Relaxed structures from a DFT study of P at the coincidence interface of Mo(110) with β-Si3N4(0001)

They can include metastable forms and reference structures, such as a clean host or a free molecule. Learned potentials proposed many of the starting structures, and made any amorphous part.

A slab (Mo90N64PSi48), relaxed in r2SCAN with the first 43 atoms held:
203
Lattice="0 7.7175 0 -13.6428 0 0 0 0 36.51" pbc="T T F"
N -2.222 1.028 15.489
N -11.529 1.501 15.456
N -6.637 1.457 15.515
Si -1.19 2.458 15.539
N -9.056 4.964 15.523
N -4.761 5.199 15.489
N -13.46 5.405 15.544
Si -8.401 1.648 15.637
Si -4.013 3.615 15.604
N -2.261 3.849 15.639
Si -1.586 5.47 15.646
Si -10.848 7.625 15.613
Si -7.99 6.339 15.655
N -9.079 0.025 15.752
Si -12.052 2.371 16.849
Si -2.784 0.249 16.934
Si -5.623 1.343 16.92
N -0.108 2.521 16.851
Si -5.175 6.053 16.932
N -4.514 7.683 16.855
N -8.998 2.539 17.006
N -4.45 2.666 16.996
N -11.335 4.028 17.02
Si -9.538 4.213 17.011
Si -12.49 5.491 16.966
N -6.906 6.341 17.044
N -11.491 6.929 17.059
N -2.11 6.243 17.164
Mo -10.009 7.399 18.808
Mo -0.08 2.378 18.908
Mo -10.734 2.497 18.911
Mo -8.019 2.453 18.875
Mo -2.741 2.455 18.899
Mo -0.84 5.131 18.929
Mo -3.559 5.167 18.913
Mo -12.633 7.645 18.93
Mo -7.268 7.608 18.887
Mo -5.392 2.706 18.978
Mo -6.336 5.132 18.998
Mo -1.684 7.586 19.049
Mo -4.545 7.692 19.109
Mo -11.815 4.852 19.179
Mo -9.018 5.067 19.243
N -2.362 4.242 6.619
N -9.1 0.044 6.715
N -2.052 7.691 6.694
N -11.547 1.458 6.889
N -6.644 1.482 6.899
N -9.165 4.959 6.915
N -4.968 5.293 6.873
Si -10.791 0.071 7.144
Si -8.222 1.502 7.147
Si -3.992 4.043 7.108
N -0.078 5.205 7.15
Si -1.654 6.111 7.055
Si -8.285 6.277 7.158
Si -0.918 3.73 7.288
Si -2.848 0.057 8.229
Si -5.604 1.476 8.223
Si -12.089 2.286 8.241
N -4.614 0.045 8.262
N -0.238 2.56 8.294
N -4.425 2.84 8.276
N -11.419 3.913 8.267
Si -9.65 4.095 8.271
Si -5.342 6.152 8.251
N -8.94 2.462 8.367
Si -12.457 5.311 8.377
N -7.115 6.39 8.387
N -11.382 6.715 8.353
N -2.303 6.177 8.648
N -2.278 0.975 9.693
Si -1.26 2.367 9.749
N -9.127 0.043 9.771
N -11.673 1.441 9.755
N -6.591 1.529 9.76
Si -8.352 1.659 9.828
Si -4.051 3.687 9.782
N -2.256 3.806 9.758
N -9.134 4.896 9.793
N -4.886 5.247 9.762
Si -8.088 6.314 9.847
Si -10.896 7.584 9.836
N -13.421 5.363 9.856
Si -1.564 5.424 9.926
Si -2.81 0.172 11.172
Si -5.605 1.431 11.193
Si -12.133 2.29 11.194
N -0.253 2.404 11.187
N -4.527 2.828 11.219
N -11.401 3.893 11.236
Si -9.639 4.078 11.238
Si -5.306 6.111 11.202
N -4.573 7.717 11.194
N -8.873 2.487 11.26
Si -12.433 5.317 11.275
N -7.078 6.315 11.261
N -2.062 6.297 11.331
N -11.371 6.731 11.27
N -2.287 1.02 12.624
N -11.608 1.451 12.633
N -6.599 1.47 12.648
Si -1.238 2.435 12.639
N -4.821 5.248 12.647
N -9.09 0.037 12.729
Si -8.36 1.643 12.706
Si -4.034 3.667 12.674
N -2.272 3.858 12.689
N -9.11 4.918 12.678
N -13.426 5.346 12.714
Si -8.049 6.328 12.721
Si -10.847 7.582 12.709
Si -1.558 5.466 12.754
Si -2.805 0.191 14.073
Si -5.609 1.425 14.085
Si -12.104 2.325 14.051
N -0.225 2.447 14.061
N -8.861 2.486 14.148
N -4.523 2.809 14.115
N -11.38 3.932 14.148
Si -9.605 4.089 14.129
Si -12.422 5.352 14.134
Si -5.284 6.101 14.091
N -4.565 7.717 14.107
N -7.044 6.316 14.152
N -2.079 6.306 14.182
N -11.358 6.759 14.163
Mo -11.742 1.156 21.085
Mo -9.006 1.201 21.108
Mo -1.759 3.775 21.106
Mo -13.569 6.317 21.147
Mo -6.297 1.238 21.183
Mo -3.562 1.244 21.161
Mo -0.849 1.192 21.207
Mo -12.669 3.708 21.192
Mo -7.19 3.768 21.232
Mo -4.477 3.812 21.184
Mo -10.842 6.346 21.191
Mo -2.664 6.337 21.176
Mo -8.096 6.411 21.231
Mo -5.404 6.359 21.185
Mo -9.903 3.724 21.252
Mo -13.574 2.462 23.395
Mo -10.842 2.465 23.403
Mo -8.109 2.476 23.422
Mo -5.372 2.49 23.406
Mo -2.66 2.495 23.4
Mo -0.839 5.045 23.389
Mo -11.762 5.05 23.41
Mo -9.029 5.061 23.429
Mo -6.302 5.056 23.421
Mo -3.567 5.065 23.4
Mo -12.659 7.616 23.404
Mo -9.945 7.634 23.401
Mo -7.205 7.643 23.395
Mo -4.474 7.636 23.413
Mo -1.748 7.627 23.393
Mo -11.758 1.191 25.629
Mo -9.026 1.197 25.645
Mo -6.298 1.201 25.642
Mo -3.565 1.199 25.627
Mo -0.845 1.201 25.616
Mo -12.665 3.763 25.635
Mo -9.936 3.765 25.633
Mo -7.199 3.766 25.635
Mo -4.476 3.773 25.639
Mo -1.746 3.766 25.627
Mo -13.574 6.339 25.632
Mo -10.846 6.341 25.63
Mo -8.121 6.345 25.649
Mo -2.655 6.34 25.633
Mo -5.387 6.351 25.638
Mo -9.008 5.083 27.843
Mo -12.686 7.602 27.836
Mo -13.572 2.472 27.882
Mo -10.848 2.484 27.874
Mo -8.124 2.49 27.891
Mo -5.383 2.484 27.875
Mo -2.659 2.476 27.869
Mo -11.748 5.045 27.88
Mo -0.832 5.034 27.885
Mo -6.294 5.057 27.878
Mo -3.564 5.054 27.876
Mo -9.952 7.634 27.884
Mo -7.216 7.647 27.891
Mo -4.482 7.624 27.878
Mo -1.755 7.623 27.871
Mo -11.813 1.124 30.015
Mo -6.307 1.208 30.008
Mo -3.574 1.193 30.002
Mo -0.867 1.193 29.998
Mo -9.888 3.838 30.017
Mo -7.183 3.772 29.998
Mo -4.465 3.771 29.999
Mo -1.736 3.753 30.005
Mo -13.576 6.318 29.98
Mo -10.848 6.341 29.994
Mo -5.38 6.344 30.003
Mo -2.666 6.338 30
Mo -8.124 6.359 29.983
Mo -9.052 1.229 30.092
Mo -12.64 3.737 30.092
P -10.848 2.48 31.711

A slab (Mo89N64PSi48), relaxed in r2SCAN with the first 43 atoms held:
202
Lattice="0 7.7175 0 -13.6428 0 0 0 0 36.51" pbc="T T F"
N -2.222 1.028 15.489
N -11.529 1.501 15.456
N -6.637 1.457 15.515
Si -1.19 2.458 15.539
N -9.056 4.964 15.523
N -4.761 5.199 15.489
N -13.46 5.405 15.544
Si -8.401 1.648 15.637
Si -4.013 3.615 15.604
N -2.261 3.849 15.639
Si -1.586 5.47 15.646
Si -10.848 7.625 15.613
Si -7.99 6.339 15.655
N -9.079 0.025 15.752
Si -12.052 2.371 16.849
Si -2.784 0.249 16.934
Si -5.623 1.343 16.92
N -0.108 2.521 16.851
Si -5.175 6.053 16.932
N -4.514 7.683 16.855
N -8.998 2.539 17.006
N -4.45 2.666 16.996
N -11.335 4.028 17.02
Si -9.538 4.213 17.011
Si -12.49 5.491 16.966
N -6.906 6.341 17.044
N -11.491 6.929 17.059
N -2.11 6.243 17.164
Mo -10.009 7.399 18.808
Mo -0.08 2.378 18.908
Mo -10.734 2.497 18.911
Mo -8.019 2.453 18.875
Mo -2.741 2.455 18.899
Mo -0.84 5.131 18.929
Mo -3.559 5.167 18.913
Mo -12.633 7.645 18.93
Mo -7.268 7.608 18.887
Mo -5.392 2.706 18.978
Mo -6.336 5.132 18.998
Mo -1.684 7.586 19.049
Mo -4.545 7.692 19.109
Mo -11.815 4.852 19.179
Mo -9.018 5.067 19.243
N -2.362 4.243 6.618
N -9.1 0.045 6.715
N -2.052 7.691 6.694
N -11.546 1.459 6.889
N -6.644 1.483 6.898
N -9.165 4.96 6.915
N -4.967 5.293 6.873
Si -10.79 0.072 7.144
Si -8.222 1.502 7.147
Si -3.991 4.043 7.107
N -0.077 5.206 7.149
Si -1.654 6.111 7.054
Si -8.285 6.277 7.158
Si -0.917 3.731 7.288
Si -2.847 0.058 8.229
Si -5.604 1.476 8.223
Si -12.089 2.287 8.241
N -4.614 0.046 8.262
N -0.238 2.561 8.294
N -4.425 2.841 8.275
N -11.419 3.913 8.267
Si -9.649 4.096 8.27
Si -5.342 6.153 8.251
N -8.939 2.463 8.367
Si -12.457 5.311 8.377
N -7.115 6.39 8.387
N -11.381 6.716 8.353
N -2.303 6.177 8.648
N -2.278 0.975 9.692
Si -1.259 2.367 9.748
N -9.127 0.043 9.771
N -11.673 1.441 9.754
N -6.59 1.529 9.76
Si -8.352 1.66 9.828
Si -4.05 3.688 9.781
N -2.256 3.806 9.758
N -9.134 4.897 9.793
N -4.886 5.247 9.762
Si -8.088 6.315 9.846
Si -10.895 7.585 9.836
N -13.421 5.363 9.855
Si -1.564 5.424 9.925
N -4.573 -0.001 11.194
Si -2.81 0.172 11.172
Si -5.605 1.431 11.192
Si -12.132 2.29 11.194
N -0.252 2.405 11.187
N -4.526 2.828 11.218
N -11.4 3.893 11.236
Si -9.639 4.078 11.238
Si -5.306 6.111 11.201
N -8.872 2.487 11.26
Si -12.433 5.317 11.275
N -7.078 6.315 11.261
N -2.062 6.297 11.331
N -11.371 6.731 11.27
N -2.287 1.02 12.624
N -11.608 1.452 12.633
N -6.599 1.47 12.648
Si -1.237 2.435 12.639
N -4.821 5.248 12.647
N -9.09 0.037 12.729
Si -8.36 1.644 12.706
Si -4.034 3.667 12.674
N -2.272 3.858 12.688
N -9.11 4.918 12.678
N -13.426 5.346 12.714
Si -8.049 6.328 12.721
Si -10.847 7.582 12.709
Si -1.558 5.467 12.753
Si -2.805 0.192 14.073
Si -5.609 1.425 14.085
Si -12.104 2.325 14.05
N -0.225 2.447 14.061
N -8.861 2.486 14.148
N -4.523 2.809 14.115
N -11.38 3.932 14.148
Si -9.605 4.089 14.128
Si -12.422 5.352 14.134
Si -5.284 6.101 14.091
N -4.565 7.717 14.107
N -7.044 6.316 14.152
N -2.079 6.306 14.182
N -11.357 6.759 14.163
Mo -11.743 1.155 21.082
Mo -9.006 1.198 21.113
Mo -1.762 3.774 21.105
Mo -13.571 6.314 21.144
Mo -6.296 1.239 21.186
Mo -3.567 1.246 21.159
Mo -0.849 1.191 21.209
Mo -12.67 3.707 21.192
Mo -7.19 3.768 21.235
Mo -4.476 3.812 21.187
Mo -10.842 6.344 21.193
Mo -2.663 6.338 21.181
Mo -8.091 6.411 21.229
Mo -5.404 6.358 21.188
Mo -9.9 3.724 21.252
Mo -13.577 2.46 23.39
Mo -10.84 2.464 23.401
Mo -8.105 2.477 23.424
Mo -5.375 2.489 23.412
Mo -2.658 2.493 23.405
Mo -0.84 5.047 23.391
Mo -11.76 5.052 23.405
Mo -9.03 5.06 23.433
Mo -6.301 5.055 23.424
Mo -3.57 5.062 23.403
Mo -12.658 7.615 23.408
Mo -9.938 7.637 23.392
Mo -7.205 7.639 23.402
Mo -4.477 7.637 23.416
Mo -1.757 7.626 23.385
Mo -11.755 1.182 25.615
Mo -6.297 1.2 25.647
Mo -3.565 1.198 25.635
Mo -0.84 1.197 25.618
Mo -12.665 3.763 25.613
Mo -9.935 3.765 25.626
Mo -7.206 3.769 25.649
Mo -4.477 3.771 25.647
Mo -1.753 3.765 25.618
Mo -13.579 6.344 25.617
Mo -10.847 6.337 25.636
Mo -8.121 6.343 25.65
Mo -5.388 6.347 25.644
Mo -2.651 6.341 25.641
Mo -9.034 1.193 25.65
Mo -13.573 2.478 27.837
Mo -11.76 5.052 27.841
Mo -10.868 2.485 27.863
Mo -8.125 2.475 27.883
Mo -5.386 2.483 27.893
Mo -2.653 2.483 27.876
Mo -6.299 5.047 27.894
Mo -0.824 5.047 27.857
Mo -9.033 5.05 27.885
Mo -3.566 5.055 27.877
Mo -12.668 7.625 27.87
Mo -9.954 7.61 27.884
Mo -7.212 7.626 27.887
Mo -4.477 7.624 27.885
Mo -1.739 7.639 27.88
Mo -11.766 1.219 29.97
Mo -9.05 1.161 29.995
Mo -6.305 1.2 30.007
Mo -3.554 1.201 30.013
Mo -0.819 1.197 30.003
Mo -9.987 3.733 29.965
P -12.669 3.761 29.967
Mo -7.233 3.762 30.011
Mo -4.45 3.77 30.01
Mo -1.703 3.795 29.957
Mo -13.572 6.306 29.967
Mo -10.872 6.335 30.005
Mo -8.136 6.329 30.012
Mo -5.382 6.328 30.005
Mo -2.64 6.374 29.991

A slab (Mo90N64PSi48), relaxed in r2SCAN with the first 43 atoms held:
203
Lattice="0 7.7175 0 -13.6428 0 0 0 0 36.51" pbc="T T F"
N -2.222 1.028 15.489
N -11.529 1.501 15.456
N -6.637 1.457 15.515
Si -1.19 2.458 15.539
N -9.056 4.964 15.523
N -4.761 5.199 15.489
N -13.46 5.405 15.544
Si -8.401 1.648 15.637
Si -4.013 3.615 15.604
N -2.261 3.849 15.639
Si -1.586 5.47 15.646
Si -10.848 7.625 15.613
Si -7.99 6.339 15.655
N -9.079 0.025 15.752
Si -12.052 2.371 16.849
Si -2.784 0.249 16.934
Si -5.623 1.343 16.92
N -0.108 2.521 16.851
Si -5.175 6.053 16.932
N -4.514 7.683 16.855
N -8.998 2.539 17.006
N -4.45 2.666 16.996
N -11.335 4.028 17.02
Si -9.538 4.213 17.011
Si -12.49 5.491 16.966
N -6.906 6.341 17.044
N -11.491 6.929 17.059
N -2.11 6.243 17.164
Mo -10.009 7.399 18.808
Mo -0.08 2.378 18.908
Mo -10.734 2.497 18.911
Mo -8.019 2.453 18.875
Mo -2.741 2.455 18.899
Mo -0.84 5.131 18.929
Mo -3.559 5.167 18.913
Mo -12.633 7.645 18.93
Mo -7.268 7.608 18.887
Mo -5.392 2.706 18.978
Mo -6.336 5.132 18.998
Mo -1.684 7.586 19.049
Mo -4.545 7.692 19.109
Mo -11.815 4.852 19.179
Mo -9.018 5.067 19.243
P -1.439 1.277 5.653
N -2.368 4.326 6.631
N -9.107 0.033 6.714
N -1.864 0.063 6.79
N -11.585 1.424 6.905
N -6.637 1.468 6.894
Si -0.899 3.355 6.904
N -9.143 4.942 6.919
N -4.97 5.341 6.857
Si -10.808 0.046 7.149
Si -8.218 1.482 7.145
Si -3.993 4.086 7.086
N -0.054 5.056 7.052
Si -1.576 5.916 7.061
Si -8.282 6.271 7.158
N -4.561 0.076 8.235
Si -5.594 1.503 8.214
Si -5.338 6.177 8.245
Si -2.813 0.111 8.341
Si -12.124 2.261 8.266
N -4.426 2.876 8.261
N -11.4 3.869 8.268
Si -9.647 4.075 8.268
Si -12.482 5.228 8.318
N -11.397 6.669 8.34
N -8.93 2.445 8.361
N -0.232 2.586 8.358
N -7.105 6.405 8.387
N -2.209 6.249 8.604
N -2.273 1.03 9.735
N -9.132 0.024 9.765
N -11.676 1.412 9.769
N -6.582 1.524 9.75
Si -8.355 1.642 9.822
Si -1.236 2.445 9.759
Si -4.046 3.711 9.782
N -2.283 3.847 9.797
N -9.12 4.881 9.788
N -13.421 5.341 9.828
N -4.862 5.285 9.75
Si -8.086 6.306 9.845
Si -10.909 7.553 9.824
Si -1.549 5.428 9.912
N -4.566 0.016 11.193
Si -2.804 0.195 11.201
Si -5.607 1.445 11.191
Si -12.133 2.278 11.197
N -0.251 2.427 11.213
N -4.542 2.848 11.213
N -11.396 3.881 11.23
Si -9.636 4.069 11.232
Si -5.301 6.128 11.201
N -8.87 2.475 11.255
Si -12.434 5.302 11.254
N -7.072 6.314 11.258
N -2.05 6.319 11.314
N -11.37 6.712 11.268
N -2.288 1.035 12.643
N -11.61 1.442 12.637
N -6.601 1.469 12.646
N -4.816 5.261 12.643
N -9.091 0.03 12.726
Si -8.363 1.637 12.704
Si -1.234 2.45 12.651
Si -4.035 3.676 12.673
N -2.275 3.869 12.698
N -9.105 4.91 12.674
N -13.426 5.344 12.702
Si -1.557 5.475 12.743
Si -8.048 6.323 12.718
Si -10.849 7.572 12.704
Si -12.102 2.322 14.05
N -4.566 0.002 14.108
Si -2.806 0.193 14.08
Si -5.61 1.428 14.084
N -8.862 2.483 14.147
N -0.223 2.452 14.069
N -4.527 2.814 14.112
N -11.38 3.931 14.144
Si -9.605 4.088 14.126
Si -12.424 5.351 14.127
Si -5.284 6.104 14.091
N -7.044 6.315 14.152
N -2.076 6.31 14.178
N -11.357 6.755 14.163
Mo -11.741 1.157 21.085
Mo -9.004 1.202 21.11
Mo -1.758 3.776 21.105
Mo -13.568 6.318 21.148
Mo -6.294 1.241 21.184
Mo -3.562 1.245 21.162
Mo -0.847 1.193 21.208
Mo -12.668 3.71 21.194
Mo -7.189 3.77 21.232
Mo -4.474 3.813 21.184
Mo -10.841 6.347 21.191
Mo -2.661 6.338 21.179
Mo -8.093 6.414 21.231
Mo -5.404 6.361 21.187
Mo -9.902 3.725 21.252
Mo -13.573 2.465 23.394
Mo -10.839 2.469 23.404
Mo -8.106 2.48 23.422
Mo -5.372 2.493 23.407
Mo -2.656 2.498 23.402
Mo -11.758 5.055 23.41
Mo -9.029 5.064 23.431
Mo -6.299 5.059 23.419
Mo -3.564 5.067 23.401
Mo -0.835 5.051 23.394
Mo -12.654 7.619 23.407
Mo -9.943 7.637 23.399
Mo -7.205 7.643 23.4
Mo -4.472 7.64 23.413
Mo -1.747 7.632 23.392
Mo -11.753 1.196 25.629
Mo -9.023 1.2 25.642
Mo -6.293 1.206 25.641
Mo -3.561 1.204 25.629
Mo -0.835 1.201 25.624
Mo -12.66 3.77 25.632
Mo -9.934 3.77 25.634
Mo -7.201 3.775 25.643
Mo -4.472 3.778 25.641
Mo -1.744 3.772 25.627
Mo -13.573 6.344 25.63
Mo -10.842 6.346 25.643
Mo -2.653 6.346 25.633
Mo -8.115 6.35 25.645
Mo -5.382 6.354 25.639
Mo -13.571 2.486 27.871
Mo -10.843 2.489 27.879
Mo -8.116 2.488 27.879
Mo -5.381 2.487 27.878
Mo -2.653 2.486 27.873
Mo -11.754 5.058 27.874
Mo -9.022 5.063 27.883
Mo -6.293 5.06 27.88
Mo -3.564 5.059 27.875
Mo -0.836 5.059 27.875
Mo -12.663 7.633 27.875
Mo -9.936 7.632 27.878
Mo -7.204 7.635 27.881
Mo -4.475 7.631 27.877
Mo -1.747 7.631 27.874
Mo -11.756 1.202 30.003
Mo -9.025 1.204 30.006
Mo -6.293 1.2 30.003
Mo -3.561 1.202 30.005
Mo -0.837 1.203 30.003
Mo -12.66 3.775 30.005
Mo -9.937 3.773 30.005
Mo -7.202 3.775 30.004
Mo -4.47 3.775 30.003
Mo -1.742 3.775 29.999
Mo -13.572 6.346 30.002
Mo -10.843 6.349 30.007
Mo -8.116 6.345 30.005
Mo -5.383 6.347 30.004
Mo -2.654 6.348 30.001

A slab (Mo90N64PSi48, net moment 1 μB), relaxed in r2SCAN with the first 43 atoms held:
203
Lattice="0 7.7175 0 -13.6428 0 0 0 0 36.51" pbc="T T F"
N -2.222 1.028 15.489
N -11.529 1.501 15.456
N -6.637 1.457 15.515
Si -1.19 2.458 15.539
N -9.056 4.964 15.523
N -4.761 5.199 15.489
N -13.46 5.405 15.544
Si -8.401 1.648 15.637
Si -4.013 3.615 15.604
N -2.261 3.849 15.639
Si -1.586 5.47 15.646
Si -10.848 7.625 15.613
Si -7.99 6.339 15.655
N -9.079 0.025 15.752
Si -12.052 2.371 16.849
Si -2.784 0.249 16.934
Si -5.623 1.343 16.92
N -0.108 2.521 16.851
Si -5.175 6.053 16.932
N -4.514 7.683 16.855
N -8.998 2.539 17.006
N -4.45 2.666 16.996
N -11.335 4.028 17.02
Si -9.538 4.213 17.011
Si -12.49 5.491 16.966
N -6.906 6.341 17.044
N -11.491 6.929 17.059
N -2.11 6.243 17.164
Mo -10.009 7.399 18.808
Mo -0.08 2.378 18.908
Mo -10.734 2.497 18.911
Mo -8.019 2.453 18.875
Mo -2.741 2.455 18.899
Mo -0.84 5.131 18.929
Mo -3.559 5.167 18.913
Mo -12.633 7.645 18.93
Mo -7.268 7.608 18.887
Mo -5.392 2.706 18.978
Mo -6.336 5.132 18.998
Mo -1.684 7.586 19.049
Mo -4.545 7.692 19.109
Mo -11.815 4.852 19.179
Mo -9.018 5.067 19.243
P -1.421 1.265 5.64
N -2.367 4.324 6.634
N -9.105 0.034 6.714
N -1.855 0.051 6.791
N -11.582 1.426 6.905
N -6.636 1.47 6.893
Si -0.891 3.366 6.909
N -9.142 4.943 6.918
N -4.97 5.345 6.857
N -0.053 5.057 7.05
Si -10.806 0.047 7.149
Si -8.217 1.483 7.146
Si -3.992 4.094 7.094
Si -1.575 5.923 7.063
Si -8.282 6.272 7.159
N -4.561 0.077 8.236
Si -5.593 1.504 8.214
Si -5.338 6.18 8.246
Si -2.811 0.107 8.337
Si -12.121 2.261 8.267
N -4.424 2.876 8.26
N -11.399 3.87 8.267
Si -9.645 4.076 8.268
Si -12.481 5.229 8.319
N -11.397 6.67 8.34
N -8.929 2.445 8.361
N -0.23 2.589 8.358
N -7.104 6.407 8.388
N -2.217 6.243 8.605
N -2.271 1.028 9.732
N -6.582 1.525 9.75
N -9.131 0.025 9.765
N -11.675 1.412 9.769
Si -8.355 1.643 9.823
Si -1.235 2.444 9.759
Si -4.045 3.711 9.784
N -2.283 3.845 9.798
N -9.12 4.882 9.788
N -13.421 5.342 9.827
N -4.864 5.284 9.75
Si -8.086 6.307 9.845
Si -10.908 7.554 9.825
Si -1.55 5.427 9.912
N -4.566 0.016 11.192
Si -2.803 0.195 11.2
Si -5.606 1.444 11.191
Si -12.132 2.279 11.197
N -0.25 2.427 11.212
N -4.542 2.847 11.213
N -11.396 3.881 11.229
Si -9.636 4.069 11.232
Si -5.301 6.127 11.202
N -8.869 2.476 11.254
Si -12.434 5.302 11.254
N -7.072 6.315 11.259
N -2.05 6.319 11.314
N -11.37 6.712 11.268
N -2.288 1.035 12.642
N -11.609 1.442 12.637
N -6.6 1.469 12.646
N -4.816 5.26 12.643
N -9.09 0.03 12.725
Si -8.363 1.637 12.704
Si -1.234 2.45 12.651
Si -4.035 3.675 12.674
N -2.275 3.868 12.698
N -9.105 4.91 12.674
N -13.426 5.344 12.702
Si -1.557 5.475 12.744
Si -8.048 6.323 12.719
Si -10.849 7.572 12.704
N -4.566 0.002 14.107
Si -2.806 0.193 14.08
Si -5.61 1.428 14.084
Si -12.102 2.322 14.05
N -8.862 2.483 14.147
N -0.223 2.452 14.069
N -4.527 2.814 14.112
N -11.38 3.931 14.143
Si -9.605 4.088 14.126
Si -12.424 5.351 14.127
Si -5.284 6.104 14.092
N -7.043 6.315 14.151
N -2.076 6.31 14.178
N -11.357 6.755 14.163
Mo -11.741 1.158 21.085
Mo -9.004 1.202 21.11
Mo -1.758 3.776 21.105
Mo -13.568 6.318 21.148
Mo -6.294 1.241 21.183
Mo -3.562 1.245 21.162
Mo -0.847 1.193 21.208
Mo -12.668 3.71 21.193
Mo -7.189 3.77 21.232
Mo -4.474 3.814 21.184
Mo -10.841 6.347 21.191
Mo -2.661 6.339 21.179
Mo -8.093 6.414 21.231
Mo -5.404 6.361 21.187
Mo -9.902 3.726 21.252
Mo -13.573 2.465 23.394
Mo -10.839 2.469 23.404
Mo -8.106 2.48 23.422
Mo -5.372 2.493 23.407
Mo -2.655 2.499 23.402
Mo -11.758 5.055 23.41
Mo -9.029 5.064 23.431
Mo -6.299 5.059 23.419
Mo -3.564 5.067 23.401
Mo -0.835 5.051 23.394
Mo -12.654 7.619 23.407
Mo -9.943 7.637 23.399
Mo -7.205 7.643 23.4
Mo -4.472 7.64 23.413
Mo -1.747 7.632 23.392
Mo -11.753 1.196 25.629
Mo -9.022 1.201 25.642
Mo -6.293 1.206 25.641
Mo -3.561 1.204 25.629
Mo -0.835 1.201 25.624
Mo -12.66 3.77 25.632
Mo -9.934 3.77 25.634
Mo -7.201 3.775 25.643
Mo -4.472 3.778 25.641
Mo -1.744 3.772 25.627
Mo -13.573 6.344 25.63
Mo -10.842 6.347 25.643
Mo -2.652 6.346 25.633
Mo -8.115 6.351 25.645
Mo -5.382 6.355 25.639
Mo -13.571 2.486 27.871
Mo -10.843 2.489 27.879
Mo -8.116 2.488 27.88
Mo -5.381 2.487 27.879
Mo -2.653 2.486 27.873
Mo -11.753 5.059 27.874
Mo -9.022 5.063 27.883
Mo -6.293 5.06 27.88
Mo -3.564 5.059 27.875
Mo -0.836 5.059 27.875
Mo -12.663 7.633 27.875
Mo -9.936 7.633 27.878
Mo -7.203 7.635 27.881
Mo -4.475 7.631 27.877
Mo -1.747 7.632 27.874
Mo -11.756 1.202 30.003
Mo -9.025 1.204 30.006
Mo -6.293 1.2 30.003
Mo -3.561 1.203 30.005
Mo -0.837 1.203 30.004
Mo -12.66 3.775 30.005
Mo -9.936 3.773 30.005
Mo -7.201 3.775 30.004
Mo -4.469 3.775 30.003
Mo -1.742 3.775 29.999
Mo -13.572 6.346 30.002
Mo -10.843 6.349 30.007
Mo -8.116 6.345 30.005
Mo -5.383 6.347 30.004
Mo -2.654 6.349 30.001
